Relaxed crystal structures

CuNbO4 (P2/c), relaxed in r2SCAN:
{"group": "P2/c", "cell": {"a": 4.571, "b": 5.547, "c": 4.98, "beta": 88.61}, "sites": [["Cu", "2f", 0.5, 0.6499, 0.25], ["Nb", "2e", 0, 0.1799, 0.25], ["O", "4g", 0.228, 0.8868, 0.4197], ["O", "4g", 0.2704, 0.3878, 0.4231]]}

ZnSc5Nb6O24 (P1), relaxed in r2SCAN:
{"group": "P1", "cell": {"a": 7.446, "b": 7.626, "c": 9.074, "alpha": 95.21, "beta": 82.46, "gamma": 125.21}, "sites": [["Zn", "1a", 0.1925, 0.5606, 0.69], ["Sc", "1a", 0.5201, 0.2243, 0.0242], ["Sc", "1a", 0.8579, 0.8949, 0.354], ["Sc", "1a", 0.808, 0.4368, 0.3095], ["Sc", "1a", 0.4733, 0.7676, 0.975], ["Sc", "1a", 0.148, 0.1162, 0.6436], ["Nb", "1a", 0.0218, 0.2253, 0.0217], ["Nb", "1a", 0.3519, 0.8922, 0.3585], ["Nb", "1a", 0.6948, 0.5651, 0.6851], ["Nb", "1a", 0.9776, 0.767, 0.9747], ["Nb", "1a", 0.645, 0.1045, 0.6449], ["Nb", "1a", 0.3103, 0.442, 0.314], ["O", "1a", 0.9939, 0.6572, 0.7722], ["O", "1a", 0.3265, 0.3283, 0.1089], ["O", "1a", 0.6596, 0.9943, 0.4415], ["O", "1a", 0.0031, 0.333, 0.2264], ["O", "1a", 0.6769, 0.6726, 0.8904], ["O", "1a", 0.3419, 0.0104, 0.5579], ["O", "1a", 0.578, 0.269, 0.7962], ["O", "1a", 0.9106, 0.9301, 0.1277], ["O", "1a", 0.2439, 0.6026, 0.464], ["O", "1a", 0.4204, 0.7314, 0.2039], ["O", "1a", 0.0922, 0.0653, 0.8697], ["O", "1a", 0.7524, 0.3975, 0.5354], ["O", "1a", 0.1805, 0.4834, 0.9224], ["O", "1a", 0.515, 0.1514, 0.252], ["O", "1a", 0.8539, 0.8275, 0.5856], ["O", "1a", 0.8157, 0.509, 0.0802], ["O", "1a", 0.4789, 0.8437, 0.746], ["O", "1a", 0.1509, 0.1796, 0.4138], ["O", "1a", 0.7241, 0.0981, 0.9885], ["O", "1a", 0.0576, 0.7676, 0.3237], ["O", "1a", 0.3994, 0.4409, 0.6569], ["O", "1a", 0.2729, 0.8948, 0.0087], ["O", "1a", 0.9419, 0.2367, 0.6753], ["O", "1a", 0.6071, 0.5648, 0.3428]]}

MgSc5Nb6O24 (P-1), relaxed in r2SCAN:
{"group": "P-1", "cell": {"a": 14.934, "b": 7.666, "c": 9.08, "alpha": 95.01, "beta": 82.34, "gamma": 125.49}, "sites": [["Mg", "2i", 0.271, 0.2236, 0.021], ["Sc", "2i", 0.4293, 0.8971, 0.3569], ["Sc", "2i", 0.0947, 0.5568, 0.697], ["Sc", "2i", 0.0725, 0.1083, 0.6427], ["Sc", "2i", 0.4057, 0.4408, 0.3061], ["Sc", "2i", 0.2423, 0.7795, 0.9765], ["Nb", "2i", 0.1809, 0.9015, 0.3546], ["Nb", "2i", 0.345, 0.5568, 0.6899], ["Nb", "2i", 0.0028, 0.2187, 0.0226], ["Nb", "2i", 0.1543, 0.4478, 0.3211], ["Nb", "2i", 0.4861, 0.7682, 0.9807], ["Nb", "2i", 0.3211, 0.1074, 0.6472], ["O", "2i", 0.1649, 0.3174, 0.1012], ["O", "2i", 0.3278, 0.9914, 0.4409], ["O", "2i", 0.4955, 0.6601, 0.7746], ["O", "2i", 0.1687, 0.0043, 0.5573], ["O", "2i", 0.0044, 0.3384, 0.2232], ["O", "2i", 0.334, 0.6666, 0.8935], ["O", "2i", 0.9682, 0.9524, 0.1329], ["O", "2i", 0.1207, 0.5975, 0.4684], ["O", "2i", 0.2875, 0.2639, 0.7949], ["O", "2i", 0.3767, 0.3985, 0.535], ["O", "2i", 0.2081, 0.7254, 0.2037], ["O", "2i", 0.5454, 0.0679, 0.8693], ["O", "2i", 0.2578, 0.1537, 0.2517], ["O", "2i", 0.4241, 0.8181, 0.5864], ["O", "2i", 0.0927, 0.4837, 0.9227], ["O", "2i", 0.0751, 0.1794, 0.4117], ["O", "2i", 0.4082, 0.5115, 0.0815], ["O", "2i", 0.241, 0.8442, 0.7477], ["O", "2i", 0.0306, 0.7689, 0.3248], ["O", "2i", 0.1959, 0.4342, 0.6582], ["O", "2i", 0.3662, 0.1024, 0.9892], ["O", "2i", 0.3017, 0.5641, 0.3417], ["O", "2i", 0.1404, 0.8998, 0.0077], ["O", "2i", 0.4695, 0.2302, 0.6742]]}

La6Nb5SiO24 (P-1), relaxed in r2SCAN:
{"group": "P-1", "cell": {"a": 11.938, "b": 11.609, "c": 7.806, "alpha": 90.12, "beta": 112.46, "gamma": 89.87}, "sites": [["La", "2i", 0.0842, 0.6304, 0.1698], ["La", "2i", 0.4148, 0.629, 0.8309], ["La", "2i", 0.7503, 0.6302, 0.5016], ["La", "2i", 0.414, 0.1232, 0.3335], ["La", "2i", 0.7508, 0.1313, -0.0015], ["La", "2i", 0.0779, 0.1298, 0.6639], ["Nb", "2i", 0.0812, 0.1052, 0.1694], ["Nb", "2i", 0.4206, 0.1092, 0.8303], ["Nb", "2i", 0.4171, 0.6042, 0.3323], ["Nb", "2i", 0.7487, 0.6076, -0.0007], ["Nb", "2i", 0.0831, 0.605, 0.6683], ["Si", "2i", 0.7584, 0.1188, 0.5254], ["O", "2i", 0.7539, 0.0485, 0.3368], ["O", "2i", 0.7429, 0.0395, 0.6882], ["O", "2i", 0.8773, 0.2002, 0.6142], ["O", "2i", 0.6335, 0.1925, 0.4033], ["O", "2i", 0.1025, 0.0315, 0.964], ["O", "2i", 0.046, 0.0449, 0.3676], ["O", "2i", 0.2124, 0.2023, 0.2785], ["O", "2i", 0.9538, 0.2056, 0.0522], ["O", "2i", 0.4638, 0.0493, 0.6411], ["O", "2i", 0.3913, 0.0306, 0.0234], ["O", "2i", 0.5479, 0.2079, 0.9541], ["O", "2i", 0.2858, 0.2003, 0.7137], ["O", "2i", 0.4336, 0.5329, 0.1236], ["O", "2i", 0.4016, 0.5335, 0.5424], ["O", "2i", 0.5449, 0.7034, 0.4479], ["O", "2i", 0.2892, 0.7053, 0.2247], ["O", "2i", 0.7623, 0.5321, 0.7908], ["O", "2i", 0.7331, 0.5356, 0.2076], ["O", "2i", 0.879, 0.7049, 0.1102], ["O", "2i", 0.6191, 0.7061, 0.888], ["O", "2i", 0.1001, 0.5327, 0.4602], ["O", "2i", 0.0672, 0.5318, 0.8753], ["O", "2i", 0.2129, 0.7022, 0.7838], ["O", "2i", 0.9537, 0.703, 0.5558]]}

MgIn5Nb6O24 (P-1), relaxed in r2SCAN:
{"group": "P-1", "cell": {"a": 15.117, "b": 7.769, "c": 9.189, "alpha": 95.28, "beta": 81.92, "gamma": 125.75}, "sites": [["Mg", "2i", 0.2713, 0.2245, 0.0202], ["In", "2i", 0.4291, 0.8966, 0.3572], ["In", "2i", 0.0945, 0.557, 0.6956], ["In", "2i", 0.0724, 0.1082, 0.6418], ["In", "2i", 0.4045, 0.4399, 0.3055], ["In", "2i", 0.2422, 0.7809, 0.9753], ["Nb", "2i", 0.1826, 0.9016, 0.3549], ["Nb", "2i", 0.3462, 0.5558, 0.6923], ["Nb", "2i", 0.0028, 0.2161, 0.0237], ["Nb", "2i", 0.1535, 0.4494, 0.3176], ["Nb", "2i", 0.4857, 0.769, 0.9801], ["Nb", "2i", 0.3206, 0.1108, 0.6458], ["O", "2i", 0.1642, 0.3158, 0.101], ["O", "2i", 0.3265, 0.9936, 0.4404], ["O", "2i", 0.4942, 0.6618, 0.7748], ["O", "2i", 0.1707, 0.0039, 0.5566], ["O", "2i", 0.0056, 0.3361, 0.2225], ["O", "2i", 0.3356, 0.6659, 0.8931], ["O", "2i", 0.9685, 0.9531, 0.1303], ["O", "2i", 0.1208, 0.5983, 0.4642], ["O", "2i", 0.289, 0.2651, 0.7945], ["O", "2i", 0.3763, 0.3966, 0.537], ["O", "2i", 0.2083, 0.7254, 0.2054], ["O", "2i", 0.5446, 0.0662, 0.8727], ["O", "2i", 0.2557, 0.1471, 0.2487], ["O", "2i", 0.4218, 0.8113, 0.5869], ["O", "2i", 0.091, 0.4783, 0.9249], ["O", "2i", 0.0771, 0.1851, 0.4089], ["O", "2i", 0.4074, 0.5133, 0.0784], ["O", "2i", 0.2422, 0.8496, 0.7453], ["O", "2i", 0.0335, 0.772, 0.3265], ["O", "2i", 0.199, 0.4368, 0.6603], ["O", "2i", 0.3685, 0.1103, 0.9915], ["O", "2i", 0.2989, 0.561, 0.3398], ["O", "2i", 0.1392, 0.902, 0.006], ["O", "2i", 0.4669, 0.2269, 0.673]]}

Sc6HfNb5O24 (P-1), relaxed in r2SCAN:
{"group": "P-1", "cell": {"a": 14.883, "b": 7.687, "c": 9.123, "alpha": 94.98, "beta": 82.76, "gamma": 125.09}, "sites": [["Sc", "2i", 0.2621, 0.2275, 0.0208], ["Sc", "2i", 0.4276, 0.8918, 0.355], ["Sc", "2i", 0.0924, 0.558, 0.6957], ["Sc", "2i", 0.0704, 0.1074, 0.6394], ["Sc", "2i", 0.4074, 0.4496, 0.3112], ["Sc", "2i", 0.239, 0.7755, 0.9786], ["Nb", "2i", 0.1805, 0.9056, 0.3528], ["Nb", "2i", 0.3454, 0.5637, 0.6864], ["Nb", "2i", 0.0126, 0.2261, 0.0181], ["Hf", "2i", 0.1545, 0.4389, 0.3055], ["Nb", "2i", 0.4881, 0.7723, 0.9759], ["Nb", "2i", 0.3183, 0.1028, 0.6467], ["O", "2i", 0.1635, 0.324, 0.0988], ["O", "2i", 0.325, 0.9849, 0.4436], ["O", "2i", 0.4969, 0.662, 0.7748], ["O", "2i", 0.1719, 0.0129, 0.556], ["O", "2i", 1.0019, 0.3363, 0.2202], ["O", "2i", 0.3369, 0.6743, 0.8887], ["O", "2i", 0.9574, 0.937, 0.1309], ["O", "2i", 0.1124, 0.6034, 0.4697], ["O", "2i", 0.288, 0.2676, 0.7946], ["O", "2i", 0.3791, 0.4006, 0.5374], ["O", "2i", 0.2129, 0.7412, 0.2065], ["O", "2i", 0.545, 0.0674, 0.8717], ["O", "2i", 0.26, 0.1623, 0.2524], ["O", "2i", 0.4256, 0.8213, 0.586], ["O", "2i", 0.0923, 0.4886, 0.9205], ["O", "2i", 0.0716, 0.1702, 0.418], ["O", "2i", 0.4093, 0.5151, 0.0788], ["O", "2i", 0.2397, 0.8466, 0.7495], ["O", "2i", 0.0313, 0.7693, 0.3197], ["O", "2i", 0.1974, 0.4412, 0.6549], ["O", "2i", 0.3636, 0.1022, 0.9912], ["O", "2i", 0.3114, 0.5729, 0.3433], ["O", "2i", 0.1372, 0.8994, 0.0105], ["O", "2i", 0.4663, 0.2249, 0.6755]]}

Sc6TiNb5O24 (P-1), relaxed in r2SCAN:
{"group": "P-1", "cell": {"a": 14.994, "b": 7.621, "c": 9.086, "alpha": 94.5, "beta": 82.39, "gamma": 125.55}, "sites": [["Sc", "2i", 0.2693, 0.2273, 0.0216], ["Sc", "2i", 0.4255, 0.8868, 0.3575], ["Sc", "2i", 0.0965, 0.5576, 0.693], ["Sc", "2i", 0.0694, 0.0984, 0.638], ["Sc", "2i", 0.4015, 0.4362, 0.3116], ["Sc", "2i", 0.2388, 0.7674, 0.9791], ["Nb", "2i", 0.1765, 0.8862, 0.3573], ["Nb", "2i", 0.3433, 0.5565, 0.6899], ["Nb", "2i", 0.0026, 0.2207, 0.0326], ["Ti", "2i", 0.1573, 0.4499, 0.3237], ["Nb", "2i", 0.4892, 0.7737, 0.9748], ["Nb", "2i", 0.3239, 0.1041, 0.6424], ["O", "2i", 0.1604, 0.3148, 0.1098], ["O", "2i", 0.332, 0.9975, 0.4411], ["O", "2i", 0.4966, 0.6611, 0.7763], ["O", "2i", 0.1709, 0.0027, 0.5573], ["O", "2i", 0.0008, 0.3371, 0.2252], ["O", "2i", 0.3327, 0.6576, 0.8975], ["O", "2i", 0.9658, 0.9482, 0.1321], ["O", "2i", 0.1254, 0.6019, 0.468], ["O", "2i", 0.2886, 0.261, 0.7965], ["O", "2i", 0.3778, 0.3999, 0.5387], ["O", "2i", 0.2091, 0.7233, 0.2047], ["O", "2i", 0.5436, 0.0654, 0.8701], ["O", "2i", 0.2591, 0.1483, 0.2501], ["O", "2i", 0.4247, 0.8209, 0.5891], ["O", "2i", 0.093, 0.4819, 0.9233], ["O", "2i", 0.076, 0.184, 0.4138], ["O", "2i", 0.4099, 0.5128, 0.0825], ["O", "2i", 0.2435, 0.8432, 0.7488], ["O", "2i", 0.031, 0.7691, 0.3243], ["O", "2i", 0.1962, 0.4308, 0.6614], ["O", "2i", 0.3641, 0.0995, 0.9899], ["O", "2i", 0.3007, 0.5594, 0.3444], ["O", "2i", 0.1407, 0.8984, 0.0076], ["O", "2i", 0.4713, 0.2328, 0.6743]]}

ZnSc5Nb6O24 (P-1), relaxed in r2SCAN:
{"group": "P-1", "cell": {"a": 14.931, "b": 7.667, "c": 9.087, "alpha": 95.15, "beta": 82.26, "gamma": 125.47}, "sites": [["Zn", "2i", 0.2712, 0.2281, 0.016], ["Sc", "2i", 0.4294, 0.8963, 0.3566], ["Sc", "2i", 0.0949, 0.5577, 0.6978], ["Sc", "2i", 0.0728, 0.1087, 0.6427], ["Sc", "2i", 0.4049, 0.4396, 0.3059], ["Sc", "2i", 0.2426, 0.781, 0.9774], ["Nb", "2i", 0.1801, 0.8998, 0.355], ["Nb", "2i", 0.3451, 0.5576, 0.6894], ["Nb", "2i", 0.0033, 0.2189, 0.0219], ["Nb", "2i", 0.1541, 0.4472, 0.3215], ["Nb", "2i", 0.4856, 0.7679, 0.9798], ["Nb", "2i", 0.3212, 0.1066, 0.6463], ["O", "2i", 0.1653, 0.3161, 0.1008], ["O", "2i", 0.3279, 0.9904, 0.4416], ["O", "2i", 0.4952, 0.6592, 0.7742], ["O", "2i", 0.1683, 0.0028, 0.558], ["O", "2i", 0.0051, 0.3387, 0.2228], ["O", "2i", 0.3342, 0.6679, 0.8929], ["O", "2i", 0.9682, 0.9528, 0.133], ["O", "2i", 0.1207, 0.5969, 0.469], ["O", "2i", 0.2866, 0.264, 0.7942], ["O", "2i", 0.3763, 0.3978, 0.535], ["O", "2i", 0.2081, 0.7246, 0.2041], ["O", "2i", 0.5457, 0.0679, 0.8694], ["O", "2i", 0.2574, 0.1526, 0.2549], ["O", "2i", 0.4244, 0.8185, 0.5861], ["O", "2i", 0.0933, 0.4843, 0.9229], ["O", "2i", 0.0751, 0.1789, 0.4117], ["O", "2i", 0.4078, 0.5114, 0.0814], ["O", "2i", 0.2413, 0.8453, 0.7485], ["O", "2i", 0.03, 0.7678, 0.3246], ["O", "2i", 0.196, 0.4348, 0.6578], ["O", "2i", 0.3668, 0.1032, 0.9897], ["O", "2i", 0.3017, 0.5638, 0.3417], ["O", "2i", 0.1398, 0.8983, 0.0087], ["O", "2i", 0.4696, 0.2309, 0.6747]]}

MgSc5Nb6O24 (P-1), relaxed in r2SCAN:
{"group": "P-1", "cell": {"a": 14.769, "b": 7.716, "c": 9.097, "alpha": 95.22, "beta": 82.13, "gamma": 125.6}, "sites": [["Sc", "2i", 0.2654, 0.2258, 0.0206], ["Sc", "2i", 0.4245, 0.8882, 0.3573], ["Mg", "2i", 0.0925, 0.549, 0.71], ["Sc", "2i", 0.0734, 0.1174, 0.6466], ["Sc", "2i", 0.4071, 0.4485, 0.3124], ["Sc", "2i", 0.2389, 0.7714, 0.984], ["Nb", "2i", 0.175, 0.9058, 0.3576], ["Nb", "2i", 0.3462, 0.5602, 0.6844], ["Nb", "2i", 0.0075, 0.2231, 0.0209], ["Nb", "2i", 0.1455, 0.4252, 0.3037], ["Nb", "2i", 0.4854, 0.7704, 0.9766], ["Nb", "2i", 0.3158, 0.0919, 0.6502], ["O", "2i", 0.1642, 0.3233, 0.1141], ["O", "2i", 0.318, 0.9682, 0.4493], ["O", "2i", 0.499, 0.6629, 0.7746], ["O", "2i", 0.1692, 0.0107, 0.5594], ["O", "2i", 0.0007, 0.3336, 0.2202], ["O", "2i", 0.3363, 0.6705, 0.8915], ["O", "2i", 0.952, 0.932, 0.1274], ["O", "2i", 0.0623, 0.5533, 0.49], ["O", "2i", 0.2879, 0.2652, 0.7964], ["O", "2i", 0.3788, 0.3994, 0.5364], ["O", "2i", 0.2031, 0.7243, 0.2216], ["O", "2i", 0.549, 0.0709, 0.871], ["O", "2i", 0.2595, 0.1589, 0.2544], ["O", "2i", 0.4278, 0.8216, 0.5863], ["O", "2i", 0.0936, 0.4868, 0.9282], ["O", "2i", 0.0721, 0.1786, 0.416], ["O", "2i", 0.4087, 0.5148, 0.082], ["O", "2i", 0.2395, 0.8439, 0.7553], ["O", "2i", 0.0303, 0.7767, 0.3133], ["O", "2i", 0.1982, 0.4429, 0.6555], ["O", "2i", 0.3635, 0.1011, 0.9929], ["O", "2i", 0.2961, 0.5619, 0.3467], ["O", "2i", 0.1398, 0.8989, 0.0163], ["O", "2i", 0.4688, 0.2259, 0.6752]]}

MgSc5Nb6O24 (P1), relaxed in r2SCAN:
{"group": "P1", "cell": {"a": 14.784, "b": 7.716, "c": 9.105, "alpha": 95.14, "beta": 82.19, "gamma": 125.62}, "sites": [["Mg", "1a", 0.0923, 0.5483, 0.7095], ["Mg", "1a", 0.5737, 0.1128, 0.6402], ["Sc", "1a", 0.9066, 0.4484, 0.2903], ["Sc", "1a", 0.4269, 0.8919, 0.3603], ["Sc", "1a", 0.2684, 0.2274, 0.0188], ["Sc", "1a", 0.7327, 0.7716, 0.9844], ["Sc", "1a", 0.0732, 0.1195, 0.6428], ["Sc", "1a", 0.9256, 0.8871, 0.3526], ["Sc", "1a", 0.4088, 0.4478, 0.311], ["Sc", "1a", 0.5919, 0.5443, 0.6901], ["Sc", "1a", 0.2396, 0.7716, 0.9812], ["Sc", "1a", 0.7579, 0.2252, 0.0123], ["Nb", "1a", 0.1768, 0.9082, 0.3585], ["Nb", "1a", 0.8222, 0.0915, 0.6459], ["Nb", "1a", 0.3481, 0.564, 0.682], ["Nb", "1a", 0.6506, 0.4389, 0.3159], ["Nb", "1a", 0.0064, 0.2182, 0.0164], ["Nb", "1a", 0.9945, 0.7793, 0.9754], ["Nb", "1a", 0.1498, 0.4272, 0.2994], ["Nb", "1a", 0.8501, 0.5745, 0.6983], ["Nb", "1a", 0.4852, 0.7705, 0.9745], ["Nb", "1a", 0.5161, 0.224, 0.0193], ["Nb", "1a", 0.3164, 0.0929, 0.651], ["Nb", "1a", 0.6818, 0.9076, 0.3578], ["O", "1a", 0.1653, 0.3235, 0.1113], ["O", "1a", 0.8352, 0.678, 0.8881], ["O", "1a", 0.3159, 0.9643, 0.4479], ["O", "1a", 0.6832, 0.0358, 0.5522], ["O", "1a", 0.497, 0.6552, 0.7758], ["O", "1a", 0.5026, 0.3385, 0.2258], ["O", "1a", 0.168, 0.0099, 0.5576], ["O", "1a", 0.8318, 0.9937, 0.4422], ["O", "1a", -0.0007, 0.329, 0.2185], ["O", "1a", 0.9995, 0.6673, 0.7809], ["O", "1a", 0.3368, 0.6715, 0.891], ["O", "1a", 0.665, 0.3325, 0.1081], ["O", "1a", 0.9531, 0.9337, 0.1258], ["O", "1a", 0.0472, 0.0654, 0.8701], ["O", "1a", 0.062, 0.5556, 0.4899], ["O", "1a", 0.9377, 0.4484, 0.5127], ["O", "1a", 0.2865, 0.2614, 0.7962], ["O", "1a", 0.7135, 0.7397, 0.2074], ["O", "1a", 0.3777, 0.3974, 0.5349], ["O", "1a", 0.6215, 0.6033, 0.4656], ["O", "1a", 0.2003, 0.7201, 0.2212], ["O", "1a", 0.799, 0.2796, 0.7803], ["O", "1a", 0.55, 0.0699, 0.8714], ["O", "1a", 0.4516, 0.9282, 0.1307], ["O", "1a", 0.2597, 0.159, 0.2543], ["O", "1a", 0.7392, 0.8389, 0.7476], ["O", "1a", 0.4286, 0.8214, 0.5859], ["O", "1a", 0.5733, 0.1816, 0.4122], ["O", "1a", 0.0931, 0.4852, 0.9284], ["O", "1a", 0.906, 0.5114, 0.0714], ["O", "1a", 0.0722, 0.1802, 0.4136], ["O", "1a", 0.9273, 0.8211, 0.5833], ["O", "1a", 0.409, 0.5154, 0.0827], ["O", "1a", 0.5914, 0.4841, 0.9191], ["O", "1a", 0.2385, 0.8423, 0.7553], ["O", "1a", 0.7594, 0.1561, 0.2447], ["O", "1a", 0.0295, 0.7773, 0.3123], ["O", "1a", 0.9689, 0.2227, 0.6866], ["O", "1a", 0.1985, 0.4432, 0.6549], ["O", "1a", 0.8025, 0.5585, 0.3435], ["O", "1a", 0.364, 0.1002, 0.9938], ["O", "1a", 0.6361, 0.8976, 0.0075], ["O", "1a", 0.2972, 0.5627, 0.3457], ["O", "1a", 0.7035, 0.4369, 0.6543], ["O", "1a", 0.1401, 0.8995, 0.0162], ["O", "1a", 0.8595, 0.1007, 0.9835], ["O", "1a", 0.4666, 0.2228, 0.6754], ["O", "1a", 0.531, 0.7735, 0.3263]]}
